Relaxed point defects in CdZn4O5 (Cmc21)

Each is one defect in a periodic cell, named by the atoms that it adds and removes. Nearby atoms may have rearranged, and its site needn't be the most stable one. Unless it was free, the lattice is the bulk crystal's, which may come from another functional.

O in place of one Cd atom (Cd7O41Zn32, charge +1, atomic moments summing to 0.9 μB), loosely relaxed in r2SCAN:
80
Lattice="-8.3393 -2.8587 5.2687 8.3393 2.8587 5.2687 -8.3393 8.5762 0" pbc="T T T"
O 0.004 1.974 1.786
O -10.185 7.707 1.941
O -6.511 7.708 1.945
O -3.398 1.98 1.979
O -5.048 4.797 2.018
O -1.927 4.835 2.029
O -3.365 7.672 1.964
O -8.356 4.56 2.237
Zn -1.819 0.981 2.499
Zn 1.828 0.983 2.502
Zn -4.947 0.91 2.62
Zn -11.733 6.672 2.601
Cd -8.347 6.731 2.6
Zn -4.962 6.687 2.618
Zn -6.606 3.779 2.669
Zn -3.465 3.817 2.705
Cd 0.001 4.102 2.681
Zn -1.813 6.7 2.675
O -1.78 0.93 4.462
O 1.837 0.926 4.465
O -6.32 -2.021 4.577
O -4.914 0.893 4.604
O -10.177 3.67 4.639
O -6.516 3.669 4.647
O -13.343 3.769 4.625
O -11.617 6.619 4.585
O -5.011 6.625 4.602
O -1.887 6.579 4.641
O -3.333 9.476 4.608
O -3.36 3.774 4.674
O 3.296 3.771 4.655
O 1.841 6.591 4.653
O -8.319 6.857 4.831
O 0 9.678 4.807
O -0.015 4.002 4.866
Zn 3.402 1.887 5.232
Zn -14.955 4.787 5.239
Zn -11.739 4.758 5.246
Zn -10.076 7.666 5.222
Zn -6.564 7.668 5.225
Zn -1.729 10.496 5.236
Zn -4.877 -0.968 5.259
O -8.328 0.805 5.273
Cd 0.033 1.84 5.266
Zn -3.313 1.888 5.262
Cd -8.35 4.7 5.272
Zn -4.975 4.767 5.278
Zn -1.781 4.753 5.348
Zn 4.914 4.76 5.269
Cd -0.031 7.531 5.262
Zn -3.42 7.616 5.279
Zn 3.356 7.637 5.302
Zn -10.272 1.883 5.37
Zn -6.389 1.874 5.365
Zn 1.749 4.762 5.355
O -8.329 -0.623 5.584
O -4.945 -0.875 7.234
O -3.297 1.928 7.238
O 3.336 1.918 7.215
O -10.182 7.696 7.19
O -6.459 7.698 7.195
O -6.419 1.986 7.291
O -4.999 4.81 7.261
O -1.817 4.761 7.332
O 1.785 4.759 7.341
O -3.326 7.647 7.262
O 0.017 1.678 7.45
O -8.355 4.546 7.506
Cd -8.32 6.747 7.837
Zn -3.429 3.785 7.901
Zn -1.773 6.638 7.926
Zn -11.703 6.68 7.892
Zn -4.938 6.682 7.91
Zn -1.722 0.935 7.96
Zn 1.762 0.942 7.958
Zn -4.876 0.962 7.958
Zn -6.562 3.84 7.954
Cd -0.02 3.766 8.032
O -2.002 0.833 9.844
O -3.405 3.76 9.887

O in place of one Zn atom (Cd8O41Zn31, charge -2), relaxed in r2SCAN:
80
Lattice="-8.3393 -2.8587 5.2687 8.3393 2.8587 5.2687 -8.3393 8.5762 0" pbc="T T T"
O -10.278 7.698 1.757
O -3.445 1.993 1.958
O -5.014 4.788 2.004
O -1.826 4.773 1.998
O -3.312 7.626 1.984
O -6.441 7.672 1.961
O 0.001 1.639 2.138
O -8.342 4.619 2.211
Cd -8.429 6.852 2.423
Zn -1.842 0.921 2.518
Zn 1.762 0.939 2.626
Zn -1.729 6.641 2.629
Zn -11.725 6.691 2.613
Zn -4.917 6.654 2.621
Zn -4.964 0.981 2.688
Zn -6.6 3.821 2.672
Zn -3.41 3.809 2.679
Cd -0.054 3.719 2.802
O -2.003 1.252 4.367
O -11.815 6.556 4.512
O -6.467 -1.922 4.633
O 1.858 0.939 4.591
O -10.206 3.74 4.629
O -6.503 3.762 4.644
O -3.397 3.849 4.647
O 3.306 3.791 4.598
O -4.862 6.6 4.592
O -1.776 6.56 4.602
O 1.852 6.568 4.614
O -7.876 6.773 4.598
O -5.086 0.946 4.661
O -8.375 1.181 4.732
O -13.327 3.749 4.656
O -3.48 9.407 4.691
O 0.05 9.741 4.836
O -0.007 3.833 5.008
Zn -1.816 10.522 4.952
Cd -8.318 -0.976 5.207
Cd -8.388 4.724 5.231
Zn -14.881 4.807 5.247
Cd 0.027 7.607 5.222
Zn -4.84 -0.933 5.252
Cd -0.17 1.32 5.327
Zn -10.108 1.888 5.288
Zn -6.663 1.916 5.311
Zn -3.479 1.946 5.269
Zn 3.376 1.95 5.302
Zn -1.75 4.702 5.276
Zn 1.714 4.722 5.292
Zn -11.725 4.826 5.263
Zn -4.976 4.786 5.308
Zn 4.842 4.832 5.281
Zn -3.295 7.58 5.303
Zn 3.365 7.622 5.3
Zn -6.275 7.722 5.299
O -8.822 7.464 5.561
O -5.006 -0.924 7.241
O -1.899 4.82 7.25
O -6.342 7.711 7.248
O -6.591 1.906 7.287
O -3.407 1.963 7.258
O 3.316 1.999 7.266
O -5.046 4.799 7.286
O 1.84 4.852 7.26
O -3.293 7.628 7.265
O -0.015 1.644 7.542
O -8.334 4.601 7.454
Cd -8.325 6.835 7.734
Cd -0.016 3.821 7.751
Zn -4.988 0.93 7.89
Zn 1.801 0.958 7.947
Zn -6.614 3.772 7.911
Zn -3.439 3.825 7.918
Zn -11.807 6.611 7.931
Zn -1.731 6.651 7.927
Zn -1.84 1.015 7.985
Zn -4.868 6.664 7.967
O -10.257 7.694 8.035
O -3.378 3.83 9.887
O -1.901 1.076 9.979

O in place of one Zn atom (Cd8O41Zn31, charge -4), loosely relaxed in r2SCAN:
80
Lattice="-8.3393 -2.8587 5.2687 8.3393 2.8587 5.2687 -8.3393 8.5762 0" pbc="T T T"
O 0.13 1.544 1.836
O -3.513 1.898 1.774
O -10.207 7.678 1.778
O -1.825 4.766 2.015
O -6.425 7.582 2.032
O -3.332 7.561 2.002
O -4.941 4.688 2.08
O -8.319 4.631 2.244
Zn -1.772 0.967 2.297
Zn 1.797 0.905 2.553
Zn -1.727 6.606 2.649
Zn -11.691 6.677 2.596
Zn -4.949 0.959 2.673
Zn -6.578 3.803 2.722
Zn -4.897 6.55 2.673
Cd -8.419 6.857 2.709
Zn -3.46 9.393 2.713
Zn -3.26 3.597 2.779
Cd -0.093 3.558 2.832
O -1.748 2.24 3.724
O 1.764 0.945 4.546
O -11.712 6.498 4.495
O -6.322 -1.959 4.639
O -4.978 0.95 4.645
O 3.243 3.74 4.571
O -4.929 6.593 4.643
O -1.797 6.57 4.631
O -8.35 1.149 4.679
O -13.309 3.718 4.693
O -10.181 3.704 4.653
O -6.552 3.719 4.692
O 1.878 6.584 4.651
O -3.52 9.384 4.75
O -3.481 3.852 4.76
O 0.127 9.717 4.849
Cd -8.31 -1.059 4.926
O -8.125 6.839 4.864
Zn -1.766 10.457 4.957
O 0.016 3.926 5.111
Zn 4.844 4.787 5.103
Cd -0.267 1.426 5.238
Zn -6.449 7.676 5.221
Zn -4.68 -0.922 5.256
Zn -6.624 1.839 5.294
Zn -10.05 1.852 5.328
Zn -3.232 1.879 5.262
Zn 3.31 1.915 5.281
Zn -1.792 4.682 5.268
Zn 1.753 4.747 5.336
Zn -14.851 4.802 5.324
Zn -11.704 4.781 5.281
Cd -8.396 4.769 5.263
Zn -3.349 7.547 5.329
Cd 0.027 7.601 5.265
Zn -5.05 4.765 5.366
Zn 3.413 7.592 5.382
O -2.072 0.451 5.821
O -4.936 -0.968 7.247
O -6.338 7.705 7.213
O -6.677 1.834 7.287
O 3.358 1.965 7.25
O -5.119 4.819 7.34
O 1.836 4.836 7.31
O -1.92 4.853 7.256
O -3.293 7.605 7.292
O -3.548 2.056 7.379
O -8.329 4.556 7.506
O 0.048 1.611 7.615
Zn -1.907 0.785 7.733
Cd -0.052 3.786 7.679
Cd -8.223 6.779 7.718
Zn -5.02 0.912 7.852
Zn 1.851 0.942 7.949
Zn -6.624 3.685 7.943
Zn -3.462 3.874 7.939
Zn -4.883 6.664 8.001
Zn -1.704 6.655 7.96
O -10.145 7.416 8.151
O -1.933 0.977 9.809
O -3.344 3.844 9.913

O in place of one Zn atom (Cd8O41Zn31, charge -1, atomic moments summing to 0.9 μB), loosely relaxed in r2SCAN:
80
Lattice="-8.3393 -2.8587 5.2687 8.3393 2.8587 5.2687 -8.3393 8.5762 0" pbc="T T T"
O -10.282 7.691 1.775
O -3.403 1.975 1.998
O -5.005 4.786 1.987
O -1.843 4.804 1.995
O -3.33 7.633 1.977
O -6.463 7.668 1.997
O -0.015 1.663 2.192
O -8.347 4.613 2.256
Cd -8.431 6.824 2.376
Zn -1.828 0.896 2.573
Zn 1.762 0.955 2.63
Zn -6.58 3.815 2.648
Zn -4.915 6.646 2.617
Zn -11.735 6.685 2.622
Zn -1.734 6.672 2.614
Zn -4.957 0.966 2.675
Zn -3.407 3.817 2.669
Cd -0.029 3.796 2.712
O -1.947 1.023 4.475
O -11.822 6.547 4.519
O -6.49 -1.936 4.642
O -5.055 0.932 4.648
O 1.867 0.94 4.598
O -13.351 3.743 4.643
O -10.231 3.732 4.614
O -6.486 3.768 4.624
O -3.361 3.782 4.643
O 3.324 3.796 4.609
O -4.897 6.582 4.596
O -1.796 6.568 4.589
O 1.834 6.575 4.603
O -8.024 6.849 4.7
O -3.463 9.417 4.668
O -8.362 1.186 4.793
O -0.011 3.88 4.936
O 0.037 9.718 4.873
Zn -1.819 10.516 4.976
Cd -8.33 -0.981 5.243
Cd -8.387 4.646 5.192
Zn -4.856 -0.948 5.256
Cd -0.093 1.594 5.293
Zn -10.123 1.89 5.289
Zn -6.616 1.913 5.3
Zn -3.431 1.885 5.269
Zn 3.4 1.954 5.3
Zn -4.935 4.749 5.305
Zn -1.756 4.721 5.276
Zn 1.726 4.727 5.279
Zn -14.884 4.798 5.268
Zn -11.749 4.812 5.256
Zn 4.874 4.815 5.307
Zn -3.316 7.587 5.284
Cd 0.013 7.572 5.252
Zn 3.363 7.611 5.277
Zn -6.279 7.733 5.288
O -8.958 7.566 5.51
O -5.008 -0.917 7.246
O -1.888 4.817 7.246
O 1.847 4.841 7.247
O -3.324 7.632 7.246
O -6.403 7.697 7.234
O -6.542 1.94 7.272
O -3.381 1.953 7.253
O 3.308 1.981 7.262
O -5.025 4.797 7.277
O -8.335 4.627 7.413
O -0.012 1.681 7.525
Cd -0.01 3.857 7.823
Cd -8.313 6.818 7.807
Zn -4.962 0.94 7.899
Zn -6.61 3.802 7.901
Zn -3.427 3.809 7.92
Zn -11.804 6.618 7.915
Zn -1.768 6.654 7.915
Zn -1.814 1.006 7.964
Zn 1.784 0.962 7.954
Zn -4.894 6.662 7.951
O -10.223 7.673 7.976
O -3.375 3.807 9.893
O -1.889 1.047 9.958

O in place of one Zn atom (Cd8O41Zn31, charge -3, atomic moments summing to 0.9 μB), loosely relaxed in r2SCAN:
80
Lattice="-8.3393 -2.8587 5.2687 8.3393 2.8587 5.2687 -8.3393 8.5762 0" pbc="T T T"
O -3.459 1.919 1.826
O -10.2 7.663 1.774
O 0.092 1.591 1.901
O -1.835 4.727 2.04
O -6.476 7.58 2.005
O -3.334 7.564 1.993
O -4.962 4.707 2.055
O -8.333 4.616 2.244
Zn -1.767 0.929 2.343
Zn 1.78 0.897 2.544
Zn -4.924 6.576 2.642
Zn -11.691 6.669 2.601
Zn -4.936 0.956 2.668
Zn -6.586 3.804 2.71
Zn -1.742 6.59 2.654
Zn -3.339 3.65 2.767
Cd -0.103 3.582 2.839
Cd -8.441 6.83 2.759
O -1.756 2.026 3.908
O 1.828 0.92 4.537
O -11.72 6.517 4.506
O -6.362 -1.968 4.643
O -4.953 0.935 4.647
O 3.276 3.746 4.586
O -4.921 6.593 4.616
O -1.797 6.567 4.631
O 1.866 6.584 4.646
O -8.34 1.166 4.729
O -13.332 3.726 4.677
O -10.207 3.688 4.651
O -6.525 3.705 4.675
O -3.459 3.844 4.734
O -3.462 9.394 4.708
O 0.083 9.711 4.75
O -8.126 6.808 4.91
Zn -1.758 10.462 4.943
Cd -8.31 -1.035 4.977
O 0.018 3.925 5.069
Zn 4.864 4.789 5.15
Cd -8.393 4.707 5.247
Zn -6.443 7.652 5.227
Zn -4.735 -0.95 5.256
Cd -0.116 1.529 5.311
Zn -10.067 1.849 5.341
Zn -6.59 1.841 5.313
Zn -3.247 1.865 5.27
Zn 3.362 1.909 5.279
Zn -1.788 4.696 5.282
Zn 1.762 4.747 5.325
Zn -14.902 4.774 5.292
Zn -11.725 4.782 5.268
Zn -5.034 4.767 5.347
Zn -3.348 7.552 5.314
Cd 0.021 7.61 5.263
Zn 3.402 7.599 5.353
O -1.964 0.458 5.835
O -4.957 -0.962 7.244
O 3.364 1.965 7.248
O -6.362 7.718 7.213
O -6.653 1.839 7.298
O -3.513 2.032 7.335
O -5.111 4.811 7.324
O -1.919 4.835 7.259
O 1.857 4.834 7.295
O -3.309 7.605 7.279
O -8.349 4.539 7.492
O 0.05 1.664 7.618
Cd -8.265 6.763 7.634
Cd -0.035 3.845 7.745
Zn -1.882 0.871 7.779
Zn -5.011 0.911 7.87
Zn -6.633 3.698 7.939
Zn -3.47 3.861 7.936
Zn -11.806 6.542 7.95
Zn 1.849 0.948 7.954
Zn -1.729 6.649 7.956
Zn -4.908 6.668 7.982
O -10.186 7.518 8.013
O -1.918 0.983 9.813
O -3.349 3.829 9.908

O in place of one Zn atom (Cd8O41Zn31, charge +1, atomic moments summing to 0.9 μB), loosely relaxed in r2SCAN:
80
Lattice="-8.3393 -2.8587 5.2687 8.3393 2.8587 5.2687 -8.3393 8.5762 0" pbc="T T T"
O -6.529 7.632 1.931
O -4.985 4.786 1.993
O -1.886 4.813 1.982
O -10.166 7.619 1.967
O -3.326 7.677 1.962
O -3.315 1.901 2.059
O -8.329 4.608 2.182
O -0.053 1.681 2.402
Zn -1.792 0.857 2.618
Zn 1.769 0.889 2.611
Zn -6.578 3.819 2.635
Cd -0.021 3.917 2.638
Zn -11.744 6.641 2.619
Zn -4.941 6.664 2.59
Zn -1.768 6.661 2.647
Zn -4.957 0.933 2.651
Zn -3.413 3.798 2.663
Cd -8.343 6.736 2.849
O -11.945 6.491 4.525
O -3.279 9.514 4.534
O -5.014 0.898 4.633
O 1.962 0.859 4.569
O -13.36 3.746 4.626
O -10.218 3.719 4.572
O -6.432 3.724 4.601
O -3.312 3.724 4.644
O -4.88 6.616 4.566
O -1.81 6.589 4.611
O 1.854 6.605 4.612
O -0.018 9.754 4.579
O -6.57 -1.943 4.657
O 3.336 3.771 4.664
O -8.353 1.122 4.882
O -0.001 3.942 4.867
O -1.913 0.74 4.964
O -8.079 6.727 5.009
Cd 0.13 1.789 5.226
Cd -8.343 4.587 5.233
Zn -14.966 4.743 5.216
Zn -3.333 7.638 5.236
Cd 0.017 7.637 5.208
Zn -1.703 10.472 5.244
Zn -4.98 -0.964 5.27
Zn -10.128 1.899 5.282
Zn -6.592 1.903 5.29
Zn 3.465 1.9 5.272
Zn -11.744 4.723 5.252
Zn -4.918 4.777 5.262
Zn -1.751 4.756 5.293
Zn 1.746 4.774 5.289
Zn 4.915 4.761 5.318
Zn -6.4 7.614 5.288
Zn 3.393 7.607 5.286
Cd -8.381 -1.018 5.378
Zn -3.567 1.952 5.384
O -1.925 -0.608 5.485
O -1.951 -0.653 6.965
O 3.352 1.944 7.244
O -5.015 4.818 7.243
O -3.322 7.65 7.209
O -5.026 -0.903 7.252
O -6.494 1.961 7.256
O -3.403 1.977 7.326
O -1.867 4.803 7.259
O 1.868 4.824 7.255
O -6.404 7.74 7.257
O 0.019 1.734 7.442
O -8.354 4.57 7.475
Cd -8.327 6.77 7.579
Zn -11.82 6.651 7.849
Zn -6.581 3.822 7.913
Zn -3.438 3.862 7.946
Cd 0.009 3.904 7.907
Zn -4.907 6.676 7.915
Zn -1.743 6.669 7.865
Zn -4.982 0.947 7.966
Zn 1.776 0.973 7.96
Zn -1.753 1.166 7.952
O -1.871 0.904 9.883
O -3.354 3.751 9.921

Cd in place of one O atom (Cd9O39Zn32, charge +2), loosely relaxed in r2SCAN:
80
Lattice="-8.3393 -2.8587 5.2687 8.3393 2.8587 5.2687 -8.3393 8.5762 0" pbc="T T T"
O -3.537 1.988 1.957
O -5.04 4.842 1.961
O -1.851 4.77 1.968
O -3.359 7.673 2.004
O -10.119 7.778 2.041
O -6.544 7.792 2.039
Cd 0.046 0.892 2.05
O -8.368 4.468 2.16
Cd -0.027 3.669 2.507
Zn -6.57 3.807 2.635
Zn -3.45 3.852 2.621
Cd -8.326 6.537 2.638
Zn -4.922 6.647 2.647
Zn -1.775 6.616 2.618
Zn -5.139 0.987 2.666
Zn -11.708 6.638 2.678
Zn -2.427 0.827 2.906
Zn -5.842 9.369 2.95
O -6.459 -1.928 4.637
O -5 0.942 4.632
O -13.338 3.808 4.649
O -10.224 3.796 4.606
O -6.463 3.795 4.595
O -3.379 3.778 4.59
O 3.326 3.767 4.622
O -1.901 6.624 4.577
O 1.865 6.621 4.567
O -11.633 6.674 4.641
O -5.006 6.679 4.609
O -1.884 0.912 4.717
O 1.902 0.908 4.738
O -8.353 1.304 4.738
O -3.329 9.52 4.654
Cd -8.34 -0.834 4.797
O -0.033 3.981 4.753
O -8.312 6.856 4.816
O 0.013 9.723 4.982
Zn -1.794 4.77 5.196
Zn 1.727 4.775 5.184
Zn 4.9 4.801 5.242
Cd -0.016 7.494 5.202
Zn 3.378 7.639 5.249
Zn -4.902 -0.922 5.274
Cd 0.007 1.863 5.329
Zn -10.144 1.953 5.269
Zn -6.576 1.963 5.278
Cd -8.344 4.665 5.273
Zn -14.892 4.799 5.281
Zn -11.747 4.801 5.288
Zn -4.929 4.81 5.272
Zn -10.042 7.601 5.33
Zn -6.58 7.587 5.345
Zn -3.405 7.633 5.29
Zn -1.754 10.519 5.29
Zn -3.461 1.979 5.354
Zn 3.472 1.975 5.382
O -6.523 1.896 7.244
O -5.048 4.814 7.244
O -1.979 4.851 7.162
O 1.788 4.858 7.156
O -4.765 -0.885 7.251
O -3.345 1.963 7.3
O 3.403 1.974 7.337
O -10.037 7.693 7.285
O -6.455 7.687 7.289
O -3.353 7.687 7.261
O -8.361 4.562 7.491
O 0.027 1.786 7.575
Cd -0.098 4.033 7.76
Zn 1.817 0.944 7.906
Zn -4.94 0.973 7.926
Zn -1.779 0.959 7.901
Zn -6.596 3.761 7.875
Zn -3.465 3.836 7.914
Zn -1.814 6.648 7.911
Zn -11.506 6.653 7.942
Zn -4.918 6.655 7.935
Cd -8.241 6.689 7.999
O -1.872 0.922 9.898
O -3.356 3.801 9.885

Cd in place of one O atom (Cd9O39Zn32, charge +4), relaxed in r2SCAN:
80
Lattice="-8.3393 -2.8587 5.2687 8.3393 2.8587 5.2687 -8.3393 8.5762 0" pbc="T T T"
O -3.594 2.033 1.921
O -5.096 4.854 1.933
O -1.983 4.851 1.937
O -3.438 7.74 1.972
O -8.384 4.25 2.064
O -10.085 7.784 2.078
O -6.608 7.807 2.076
Cd -8.331 6.308 2.325
Cd -0.018 4.209 2.44
Zn -5.166 0.931 2.606
Zn -6.553 3.729 2.586
Zn -3.513 3.873 2.632
Zn -4.958 6.647 2.64
Zn -1.854 6.712 2.567
Zn -11.699 6.625 2.662
Zn -2.53 0.821 2.792
Zn -5.775 9.389 2.787
Cd 0.018 0.267 3.29
O -6.486 3.781 4.549
O -1.944 6.614 4.521
O 1.894 6.612 4.524
O -4.926 0.945 4.565
O -1.723 0.944 4.574
O 1.772 0.95 4.583
O -13.36 3.827 4.626
O -10.214 3.802 4.576
O -3.379 3.775 4.584
O 3.319 3.766 4.611
O -0.038 4.04 4.629
O -11.612 6.683 4.618
O -5.024 6.688 4.597
O -8.307 6.932 4.61
O -3.335 9.54 4.64
O -6.438 -1.93 4.708
Cd -8.327 -0.973 4.999
O -8.341 1.189 5.05
Cd -0.024 7.382 5.098
O 0.007 9.659 5.051
Zn -4.861 -0.899 5.246
Zn -6.494 1.96 5.246
Cd -8.341 4.723 5.209
Zn -4.948 4.805 5.232
Zn -1.809 4.782 5.2
Zn 1.734 4.786 5.184
Zn 4.882 4.825 5.218
Zn 3.38 7.659 5.226
Zn -10.196 1.968 5.251
Zn -3.395 1.972 5.308
Zn 3.432 1.961 5.322
Zn -14.901 4.794 5.321
Zn -11.758 4.803 5.251
Zn -10.051 7.574 5.348
Zn -3.416 7.644 5.256
Zn -1.754 10.515 5.324
Zn -6.566 7.586 5.357
Cd 0.025 2.134 5.601
O -4.706 -0.814 7.214
O -3.265 1.946 7.245
O -6.392 1.973 7.2
O -1.921 4.775 7.157
O 1.717 4.758 7.15
O -5.007 4.854 7.202
O -3.347 7.686 7.227
O 3.393 1.923 7.281
O -9.972 7.712 7.274
O -6.488 7.705 7.277
O -8.369 4.547 7.438
O 0.049 1.821 7.733
Zn -6.544 3.84 7.837
Zn -4.872 1.017 7.929
Zn -3.46 3.817 7.865
Zn -1.865 6.59 7.876
Zn -11.463 6.7 7.937
Zn -4.924 6.682 7.915
Zn 1.829 0.935 7.983
Zn -1.751 0.96 7.966
Cd -0.114 4.079 8.057
Cd -8.221 6.661 8.062
O -3.369 3.807 9.835
O -1.872 0.921 9.961

Cd in place of one O atom (Cd9O39Zn32, charge +3, atomic moments summing to 0.7 μB), loosely relaxed in r2SCAN:
80
Lattice="-8.3393 -2.8587 5.2687 8.3393 2.8587 5.2687 -8.3393 8.5762 0" pbc="T T T"
O -3.625 2.025 1.93
O -5.073 4.83 1.942
O -1.913 4.798 1.967
O -10.153 7.743 2.037
O -3.38 7.695 1.981
O -8.377 4.419 2.113
O -6.548 7.785 2.051
Cd -0.012 3.884 2.452
Cd -8.335 6.483 2.497
Zn -5.213 0.962 2.623
Zn -6.588 3.764 2.595
Zn -3.485 3.863 2.64
Zn -11.742 6.598 2.65
Zn -4.93 6.627 2.636
Zn -1.783 6.655 2.587
Zn -2.587 0.755 2.774
Zn -5.717 9.338 2.815
Cd 0.021 0.786 2.872
O -1.734 0.943 4.525
O -1.908 6.625 4.546
O -4.933 0.947 4.579
O 1.772 0.945 4.559
O -13.343 3.826 4.624
O -10.2 3.781 4.587
O -6.487 3.764 4.561
O -3.37 3.786 4.599
O 3.312 3.769 4.608
O 1.875 6.619 4.551
O -11.609 6.679 4.61
O -5.028 6.678 4.595
O -3.366 9.523 4.618
O -6.447 -1.914 4.702
O -0.035 4.01 4.662
O -8.311 6.92 4.685
O -8.335 1.156 5.011
O 0.005 9.718 4.981
Cd -8.336 -1.013 5.249
Zn -4.857 -0.906 5.248
Cd -8.335 4.729 5.223
Zn -4.958 4.797 5.243
Zn -1.786 4.787 5.206
Zn 1.719 4.784 5.191
Zn 4.875 4.825 5.223
Cd -0.017 7.476 5.158
Zn 3.382 7.655 5.231
Zn -6.516 1.949 5.267
Zn -10.164 1.953 5.277
Zn -3.38 1.965 5.297
Zn 3.41 1.958 5.326
Zn -14.893 4.798 5.308
Zn -11.734 4.8 5.257
Zn -10.03 7.633 5.292
Zn -6.593 7.624 5.305
Zn -3.416 7.627 5.252
Zn -1.778 10.494 5.296
Cd 0.013 2.04 5.555
O -4.688 -0.835 7.215
O -6.445 1.927 7.226
O -3.273 1.951 7.247
O -5.033 4.821 7.219
O -1.911 4.802 7.169
O 1.674 4.792 7.161
O -9.99 7.732 7.244
O -6.454 7.727 7.247
O -3.348 7.659 7.225
O 3.369 1.948 7.288
O -8.355 4.576 7.448
O 0.034 1.782 7.681
Zn -4.881 1.001 7.916
Zn -6.583 3.789 7.859
Zn -3.452 3.827 7.871
Zn -1.816 6.62 7.882
Zn -11.437 6.673 7.911
Zn -4.929 6.664 7.907
Zn 1.799 0.947 7.993
Zn -1.749 0.963 7.992
Cd -8.214 6.7 8
Cd -0.13 3.985 8.054
O -3.358 3.811 9.848
O -1.876 0.924 9.969

Zn in place of one O atom (Cd8O39Zn33, charge +2), relaxed in r2SCAN:
80
Lattice="-8.3393 -2.8587 5.2687 8.3393 2.8587 5.2687 -8.3393 8.5762 0" pbc="T T T"
O -6.4 7.746 1.881
O -5.012 4.821 1.973
O -1.876 4.822 1.958
O -3.331 7.691 1.983
O -3.359 1.94 2.133
O -8.371 4.458 2.083
O -10.177 7.618 2.219
O 0.019 1.733 2.447
Cd -8.133 6.589 2.364
Zn -1.764 0.989 2.647
Zn -6.579 3.801 2.618
Zn -4.92 6.683 2.626
Zn -1.77 6.666 2.62
Zn -4.963 0.903 2.707
Zn 1.841 0.928 2.696
Zn -3.428 3.86 2.662
Cd -0.014 3.969 2.676
Zn -10.009 7.366 4.389
O -6.496 -1.934 4.606
O 1.884 0.879 4.649
O -6.49 3.745 4.585
O -10.208 3.753 4.596
O -3.341 3.807 4.641
O -11.742 6.583 4.581
O -1.898 6.6 4.583
O 1.87 6.599 4.581
O -5.019 6.65 4.599
O -8.247 6.771 4.633
O -5.012 0.897 4.686
O 3.355 3.776 4.652
O -3.303 9.517 4.686
O -1.928 0.75 4.832
O -8.354 1.125 4.847
O -0.047 9.761 4.827
O 6.516 3.827 4.947
O -0.009 4.008 4.897
Cd -0.013 7.555 5.093
Cd 0.011 1.839 5.206
Zn -3.494 1.996 5.22
Zn -14.915 4.765 5.168
Zn -4.971 4.792 5.237
Zn -4.943 -0.979 5.294
Zn -10.124 1.901 5.257
Zn -6.6 1.924 5.282
Zn 3.402 1.916 5.29
Zn -11.772 4.718 5.271
Cd -8.343 4.657 5.284
Zn -1.767 4.798 5.314
Zn 1.764 4.781 5.282
Zn -6.594 7.608 5.298
Zn -3.421 7.602 5.26
Zn 3.389 7.62 5.259
Zn 4.844 4.797 5.43
Zn -1.762 10.486 5.426
Cd -8.206 -0.964 5.494
Zn -2.277 -0.093 6.615
O -5.022 4.764 7.216
O 1.923 4.819 7.241
O -3.418 7.587 7.234
O -4.887 -0.919 7.292
O -3.231 1.765 7.269
O 3.282 1.926 7.266
O -6.47 1.974 7.252
O -1.9 4.764 7.275
O -6.661 7.628 7.273
O -0.026 1.773 7.468
O -8.376 4.697 7.523
Cd -8.718 6.917 7.801
Zn -3.551 9.418 7.83
Zn 1.702 0.917 7.911
Zn -6.623 3.848 7.891
Zn -3.466 3.816 7.913
Cd 0.043 3.987 7.87
Zn -5.058 6.634 7.868
Zn -1.808 6.642 7.89
Zn -4.968 0.96 7.961
Zn -11.653 6.633 7.987
Zn -1.633 1.465 8.414
O -5.01 6.61 9.847
O -3.351 3.725 9.882

Zn in place of one O atom (Cd8O39Zn33, charge +4), loosely relaxed in r2SCAN:
80
Lattice="-8.3393 -2.8587 5.2687 8.3393 2.8587 5.2687 -8.3393 8.5762 0" pbc="T T T"
Zn -8.39 8.449 0.954
O -6.77 7.783 1.935
O -3.372 1.963 2.011
O -5.017 4.844 1.966
O -1.941 4.856 1.952
O -9.992 7.736 1.954
O -3.464 7.701 1.953
O -8.339 4.52 2.122
Zn -6.562 3.826 2.615
Cd -0.013 4.315 2.641
Zn -11.712 6.656 2.649
Zn -4.999 6.663 2.61
Zn -1.894 6.719 2.636
Zn -5.005 0.982 2.676
Zn -3.453 3.834 2.667
Zn 2.121 0.82 2.84
Zn -2.182 0.788 2.856
Cd -8.357 6.467 2.985
O -4.967 0.926 4.644
O -13.197 3.716 4.591
O -10.175 3.831 4.578
O -6.452 3.819 4.573
O -3.353 3.774 4.628
O -1.918 6.646 4.589
O 1.888 6.638 4.605
O -11.656 6.709 4.618
O -5.095 6.688 4.571
O -3.54 9.457 4.592
O -1.83 0.915 4.698
O 1.755 0.931 4.686
O 3.409 3.774 4.655
O -6.555 -1.994 4.757
Cd -8.269 -0.645 4.81
O -8.321 1.414 4.844
O 0.006 4.053 4.816
O -0.013 9.803 4.867
Zn -14.736 4.643 5.089
O -8.361 6.818 5.113
Zn -1.973 10.329 5.083
Zn -11.685 4.831 5.246
Zn -4.924 4.818 5.248
Zn 1.819 4.796 5.243
Cd -0.012 7.536 5.177
Zn -4.935 -0.929 5.278
Zn -10.174 1.999 5.251
Zn -6.477 2.007 5.278
Zn -1.805 4.805 5.254
Zn 4.997 4.753 5.309
Zn -3.472 7.589 5.264
Zn 3.462 7.564 5.276
Cd -0.044 1.948 5.409
Zn -3.412 1.955 5.363
Zn 3.314 1.961 5.371
Cd -8.307 4.558 5.387
Zn -6.592 7.649 5.397
Zn -10.119 7.651 5.422
O -6.415 1.982 7.246
O -4.97 4.822 7.221
O -1.93 4.852 7.21
O 1.891 4.853 7.201
O -3.306 7.719 7.222
O -5.009 -0.883 7.252
O -3.286 1.92 7.33
O 3.385 1.956 7.336
O -10.185 7.715 7.393
O -6.429 7.702 7.358
O -8.367 4.498 7.604
O 0.037 1.837 7.674
Cd -0.021 4.127 7.805
Cd -8.301 6.693 7.833
Zn -3.414 3.802 7.914
Zn -6.499 3.854 7.924
Zn -11.744 6.681 7.873
Zn -4.841 6.656 7.873
Zn -1.773 6.679 7.883
Zn -4.902 0.969 7.957
Zn -1.727 0.977 8.014
Zn 1.807 0.959 7.966
O -3.287 3.724 9.886
O -1.659 0.847 10.118
